Relaxed structures from a DFT study of MoOCl4 adsorbed on bare Ir(111)

They can include metastable forms and reference structures, such as a clean host or a free molecule. Learned potentials proposed many of the starting structures, and made any amorphous part.

A slab (Cl4Ir64MoO), relaxed in r2SCAN+rVV10 with the first 32 atoms held:
70
Lattice="10.8437 0 0 -5.4218 9.3909 0 0 0 28" pbc="T T F"
Ir 0 1.565 5
Ir 2.711 1.565 5
Ir 5.422 1.565 5
Ir 8.133 1.565 5
Ir -1.355 3.913 5
Ir 1.355 3.913 5
Ir 4.066 3.913 5
Ir 6.777 3.913 5
Ir -2.711 6.261 5
Ir 0 6.261 5
Ir 2.711 6.261 5
Ir 5.422 6.261 5
Ir -4.066 8.608 5
Ir -1.355 8.608 5
Ir 1.355 8.608 5
Ir 4.066 8.608 5
Ir 1.355 0.783 7.213
Ir 4.066 0.783 7.213
Ir 6.777 0.783 7.213
Ir 9.488 0.783 7.213
Ir 0 3.13 7.213
Ir 2.711 3.13 7.213
Ir 5.422 3.13 7.213
Ir 8.133 3.13 7.213
Ir -1.355 5.478 7.213
Ir 1.355 5.478 7.213
Ir 4.066 5.478 7.213
Ir 6.777 5.478 7.213
Ir -2.711 7.826 7.213
Ir 0 7.826 7.213
Ir 2.711 7.826 7.213
Ir 5.422 7.826 7.213
Ir 0.006 0.017 9.403
Ir 2.715 0.015 9.396
Ir 5.422 0.004 9.381
Ir 8.14 0.003 9.379
Ir 1.367 2.343 9.433
Ir 6.779 2.346 9.386
Ir -1.341 2.354 9.431
Ir 4.057 2.35 9.439
Ir -2.69 4.68 9.402
Ir 0.005 4.685 9.392
Ir 2.712 4.678 9.401
Ir 5.413 4.682 9.403
Ir -4.06 7.038 9.369
Ir -1.347 7.041 9.382
Ir 1.363 7.036 9.383
Ir 4.066 7.036 9.379
Ir -2.723 6.276 11.548
Ir 0.016 6.285 11.542
Ir 5.438 6.273 11.544
Ir -4.066 8.558 11.54
Ir -1.336 8.582 11.546
Ir 4.059 8.586 11.549
Ir -0.029 1.498 11.616
Ir 5.463 1.544 11.555
Ir 8.108 1.542 11.557
Ir -1.376 3.942 11.622
Ir 4.092 3.943 11.617
Ir 6.781 3.908 11.557
Ir 1.363 3.959 11.614
Ir 2.703 6.286 11.551
Ir 1.362 8.61 11.558
Ir 2.745 1.522 11.702
O 0.095 1.496 13.663
Mo 1.243 2.822 13.826
Cl 3.7 4.199 13.932
Cl -0.936 4.183 13.952
Cl 2.954 1.121 14.051
Cl 1.357 3.485 16.017

A slab (Cl4Ir64MoO), relaxed in r2SCAN+rVV10 with the first 32 atoms held:
70
Lattice="10.8437 0 0 -5.4218 9.3909 0 0 0 28" pbc="T T F"
Ir 0 1.565 5
Ir 2.711 1.565 5
Ir 5.422 1.565 5
Ir 8.133 1.565 5
Ir -1.355 3.913 5
Ir 1.355 3.913 5
Ir 4.066 3.913 5
Ir 6.777 3.913 5
Ir -2.711 6.261 5
Ir 0 6.261 5
Ir 2.711 6.261 5
Ir 5.422 6.261 5
Ir -4.066 8.608 5
Ir -1.355 8.608 5
Ir 1.355 8.608 5
Ir 4.066 8.608 5
Ir 1.355 0.783 7.213
Ir 4.066 0.783 7.213
Ir 6.777 0.783 7.213
Ir 9.488 0.783 7.213
Ir 0 3.13 7.213
Ir 2.711 3.13 7.213
Ir 5.422 3.13 7.213
Ir 8.133 3.13 7.213
Ir -1.355 5.478 7.213
Ir 1.355 5.478 7.213
Ir 4.066 5.478 7.213
Ir 6.777 5.478 7.213
Ir -2.711 7.826 7.213
Ir 0 7.826 7.213
Ir 2.711 7.826 7.213
Ir 5.422 7.826 7.213
Ir 0.026 0.001 9.428
Ir 8.145 0.021 9.408
Ir 4.067 2.346 9.38
Ir 6.795 2.342 9.391
Ir 9.489 2.344 9.427
Ir 1.35 2.354 9.427
Ir -2.695 4.704 9.415
Ir 0.001 4.684 9.401
Ir 2.699 4.684 9.397
Ir 5.436 4.689 9.38
Ir -4.055 7.04 9.384
Ir -1.347 7.039 9.381
Ir 1.357 7.035 9.38
Ir 4.072 7.041 9.367
Ir -2.706 9.39 9.381
Ir -0.009 9.379 9.41
Ir 2.757 1.576 11.55
Ir 5.409 1.567 11.55
Ir 6.745 3.936 11.549
Ir 5.387 6.243 11.549
Ir 0.029 6.272 11.544
Ir 2.724 6.276 11.545
Ir 1.371 8.595 11.548
Ir 0.053 1.498 11.622
Ir 1.4 3.93 11.626
Ir 4.091 3.909 11.556
Ir -2.713 6.227 11.577
Ir -4.085 8.596 11.574
Ir -1.304 8.628 11.583
Ir 4.062 8.562 11.55
Ir 8.106 1.538 11.682
Ir -1.378 3.97 11.666
Cl -2.719 7.818 13.485
O -0.029 1.496 13.67
Mo -1.066 2.928 13.792
Cl 1.13 4.134 14.007
Cl 7.803 1.621 14.08
Cl -1.693 4.212 15.578

A slab (Cl4Ir64MoO), relaxed in rev-vdW-DF2 with the first 32 atoms held:
70
Lattice="10.9141 0 0 -5.4571 9.4519 0 0 0 28.182" pbc="T T F"
Ir 0 1.575 5.033
Ir 2.729 1.575 5.033
Ir 5.457 1.575 5.033
Ir 8.186 1.575 5.033
Ir -1.364 3.938 5.033
Ir 1.364 3.938 5.033
Ir 4.092 3.938 5.033
Ir 6.821 3.938 5.033
Ir -2.729 6.302 5.033
Ir 0 6.302 5.033
Ir 2.729 6.302 5.033
Ir 5.457 6.302 5.033
Ir -4.092 8.664 5.033
Ir -1.364 8.664 5.033
Ir 1.364 8.664 5.033
Ir 4.092 8.664 5.033
Ir 1.364 0.788 7.26
Ir 4.092 0.788 7.26
Ir 6.821 0.788 7.26
Ir 9.55 0.788 7.26
Ir 0 3.15 7.26
Ir 2.729 3.15 7.26
Ir 5.457 3.15 7.26
Ir 8.186 3.15 7.26
Ir -1.364 5.514 7.26
Ir 1.364 5.514 7.26
Ir 4.092 5.514 7.26
Ir 6.821 5.514 7.26
Ir -2.729 7.877 7.26
Ir 0 7.877 7.26
Ir 2.729 7.877 7.26
Ir 5.457 7.877 7.26
Ir 5.457 0.005 9.442
Ir 8.191 0.003 9.44
Ir 6.822 2.362 9.447
Ir -4.088 7.084 9.43
Ir -1.357 7.087 9.442
Ir 1.37 7.084 9.443
Ir 4.093 7.083 9.44
Ir 0.005 0.018 9.465
Ir 2.732 0.016 9.458
Ir -1.35 2.369 9.493
Ir 1.374 2.359 9.494
Ir 4.081 2.366 9.501
Ir -2.708 4.711 9.463
Ir 0.004 4.716 9.453
Ir 2.73 4.71 9.46
Ir 5.447 4.713 9.465
Ir 5.497 1.554 11.631
Ir 8.16 1.553 11.633
Ir 6.824 3.934 11.633
Ir -2.741 6.317 11.624
Ir 0.014 6.327 11.617
Ir 2.72 6.328 11.626
Ir 5.471 6.314 11.62
Ir -4.093 8.613 11.615
Ir -1.345 8.639 11.622
Ir 4.083 8.641 11.624
Ir 1.37 8.665 11.634
Ir -0.03 1.508 11.694
Ir -1.386 3.968 11.697
Ir 1.37 3.988 11.683
Ir 4.117 3.968 11.692
Ir 2.761 1.535 11.773
O 0.094 1.49 13.747
Mo 1.251 2.83 13.909
Cl -0.919 4.202 14.036
Cl 3.68 4.204 14.015
Cl 2.967 1.121 14.135
Cl 1.36 3.493 16.109

A slab (Cl4Ir64MoO), relaxed in vdW-DF2 with the first 32 atoms held:
70
Lattice="11.2731 0 0 -5.6365 9.7628 0 0 0 29.1088" pbc="T T F"
Ir 0 1.627 5.198
Ir 2.818 1.627 5.198
Ir 5.637 1.627 5.198
Ir 8.455 1.627 5.198
Ir -1.409 4.068 5.198
Ir 1.409 4.068 5.198
Ir 4.227 4.068 5.198
Ir 7.045 4.068 5.198
Ir -2.818 6.509 5.198
Ir 0 6.509 5.198
Ir 2.818 6.509 5.198
Ir 5.637 6.509 5.198
Ir -4.227 8.949 5.198
Ir -1.409 8.949 5.198
Ir 1.409 8.949 5.198
Ir 4.227 8.949 5.198
Ir 1.409 0.814 7.499
Ir 4.227 0.814 7.499
Ir 7.045 0.814 7.499
Ir 9.864 0.814 7.499
Ir 0 3.254 7.499
Ir 2.818 3.254 7.499
Ir 5.637 3.254 7.499
Ir 8.455 3.254 7.499
Ir -1.409 5.695 7.499
Ir 1.409 5.695 7.499
Ir 4.227 5.695 7.499
Ir 7.045 5.695 7.499
Ir -2.818 8.136 7.499
Ir 0 8.136 7.499
Ir 2.818 8.136 7.499
Ir 5.637 8.136 7.499
Ir 5.63 0.004 9.736
Ir 8.458 0.004 9.737
Ir 7.048 2.441 9.739
Ir 5.628 4.878 9.748
Ir -1.408 7.321 9.739
Ir 1.423 7.309 9.742
Ir 0.002 0.029 9.781
Ir 2.813 0.032 9.779
Ir 1.409 2.449 9.81
Ir -1.389 2.454 9.803
Ir 4.209 2.467 9.808
Ir -2.793 4.87 9.765
Ir 0.007 4.867 9.769
Ir 2.804 4.86 9.772
Ir 4.227 7.313 9.757
Ir 7.016 7.309 9.773
Ir 5.679 1.604 12
Ir 8.414 1.595 12.004
Ir 7.07 4.027 11.981
Ir 4.259 4.07 12.03
Ir -2.816 6.547 11.996
Ir 0.002 6.551 11.997
Ir 2.751 6.558 11.996
Ir -4.221 8.913 11.998
Ir -1.395 8.93 12
Ir 4.203 8.945 12.002
Ir 1.405 8.955 12.009
Ir -0.039 1.539 12.074
Ir 2.89 1.572 12.105
Ir -1.464 4.108 12.081
Ir 5.676 6.523 12.052
Ir 1.422 4.147 12.258
O 0.016 1.692 14.18
Cl 4.808 5.415 14.165
Mo 0.932 3.228 14.439
Cl 3.009 1.853 14.634
Cl -1.301 4.382 14.618
Cl 1.614 4.449 16.305

A slab (Cl4Ir64MoO), relaxed in rev-vdW-DF2 with the first 32 atoms held:
70
Lattice="10.9141 0 0 -5.4571 9.4519 0 0 0 28.182" pbc="T T F"
Ir 0 1.575 5.033
Ir 2.729 1.575 5.033
Ir 5.457 1.575 5.033
Ir 8.186 1.575 5.033
Ir -1.364 3.938 5.033
Ir 1.364 3.938 5.033
Ir 4.092 3.938 5.033
Ir 6.821 3.938 5.033
Ir -2.729 6.302 5.033
Ir 0 6.302 5.033
Ir 2.729 6.302 5.033
Ir 5.457 6.302 5.033
Ir -4.092 8.664 5.033
Ir -1.364 8.664 5.033
Ir 1.364 8.664 5.033
Ir 4.092 8.664 5.033
Ir 1.364 0.788 7.26
Ir 4.092 0.788 7.26
Ir 6.821 0.788 7.26
Ir 9.55 0.788 7.26
Ir 0 3.15 7.26
Ir 2.729 3.15 7.26
Ir 5.457 3.15 7.26
Ir 8.186 3.15 7.26
Ir -1.364 5.514 7.26
Ir 1.364 5.514 7.26
Ir 4.092 5.514 7.26
Ir 6.821 5.514 7.26
Ir -2.729 7.877 7.26
Ir 0 7.877 7.26
Ir 2.729 7.877 7.26
Ir 5.457 7.877 7.26
Ir 4.093 2.362 9.441
Ir 5.468 4.72 9.44
Ir -4.084 7.086 9.445
Ir -1.358 7.085 9.444
Ir 1.364 7.082 9.44
Ir 4.096 7.087 9.428
Ir -2.725 9.45 9.444
Ir 0.024 0.003 9.488
Ir 8.196 0.021 9.469
Ir 1.356 2.369 9.49
Ir 6.838 2.357 9.453
Ir 9.549 2.36 9.488
Ir -2.715 4.735 9.473
Ir 0 4.714 9.462
Ir 2.714 4.714 9.459
Ir -0.01 9.441 9.47
Ir 2.774 1.585 11.625
Ir 5.443 1.578 11.625
Ir 4.116 3.935 11.631
Ir 6.787 3.961 11.624
Ir 0.026 6.313 11.619
Ir 2.74 6.317 11.621
Ir 5.421 6.283 11.624
Ir 1.378 8.65 11.624
Ir 4.086 8.617 11.626
Ir -4.114 8.652 11.646
Ir 0.052 1.508 11.699
Ir -1.389 3.997 11.735
Ir 1.406 3.955 11.7
Ir -2.732 6.265 11.65
Ir -1.313 8.684 11.656
Ir 8.158 1.549 11.757
Cl -2.742 7.866 13.571
O -0.032 1.489 13.755
Mo -1.078 2.932 13.877
Cl 1.116 4.147 14.09
Cl 7.852 1.633 14.168
Cl -1.706 4.23 15.661

A slab (Cl4Ir64MoO), relaxed in vdW-DF2 with the first 32 atoms held:
70
Lattice="11.2731 0 0 -5.6365 9.7628 0 0 0 29.1088" pbc="T T F"
Ir 0 1.627 5.198
Ir 2.818 1.627 5.198
Ir 5.637 1.627 5.198
Ir 8.455 1.627 5.198
Ir -1.409 4.068 5.198
Ir 1.409 4.068 5.198
Ir 4.227 4.068 5.198
Ir 7.045 4.068 5.198
Ir -2.818 6.509 5.198
Ir 0 6.509 5.198
Ir 2.818 6.509 5.198
Ir 5.637 6.509 5.198
Ir -4.227 8.949 5.198
Ir -1.409 8.949 5.198
Ir 1.409 8.949 5.198
Ir 4.227 8.949 5.198
Ir 1.409 0.814 7.499
Ir 4.227 0.814 7.499
Ir 7.045 0.814 7.499
Ir 9.864 0.814 7.499
Ir 0 3.254 7.499
Ir 2.818 3.254 7.499
Ir 5.637 3.254 7.499
Ir 8.455 3.254 7.499
Ir -1.409 5.695 7.499
Ir 1.409 5.695 7.499
Ir 4.227 5.695 7.499
Ir 7.045 5.695 7.499
Ir -2.818 8.136 7.499
Ir 0 8.136 7.499
Ir 2.818 8.136 7.499
Ir 5.637 8.136 7.499
Ir 2.818 0.001 9.749
Ir 4.224 2.441 9.74
Ir 5.649 4.878 9.74
Ir -1.406 7.316 9.748
Ir 1.404 7.311 9.742
Ir 4.228 7.325 9.729
Ir 0.031 0.011 9.813
Ir 8.464 0.029 9.777
Ir -1.406 2.445 9.798
Ir 7.066 2.438 9.756
Ir 1.392 2.458 9.801
Ir -2.795 4.897 9.795
Ir -0.012 4.866 9.774
Ir 2.797 4.869 9.763
Ir -4.219 7.321 9.752
Ir -0.021 9.747 9.78
Ir 2.867 1.644 12.001
Ir 5.61 1.638 12
Ir 4.257 4.064 12.003
Ir 7.016 4.091 11.999
Ir -2.832 6.468 12.032
Ir 0.019 6.527 11.994
Ir 2.832 6.532 11.993
Ir 5.593 6.488 11.999
Ir -4.262 8.94 12.028
Ir 1.425 8.924 12.004
Ir 4.213 8.902 12.004
Ir -1.346 8.98 12.032
Ir 0.047 1.553 12.08
Ir 8.387 1.588 12.083
Ir 1.477 4.094 12.085
Ir -1.445 4.131 12.272
Cl -2.873 8.125 14.08
O -0.035 1.693 14.185
Mo -0.934 3.241 14.447
Cl 8.245 1.89 14.627
Cl 1.301 4.38 14.625
Cl -1.628 4.487 16.296
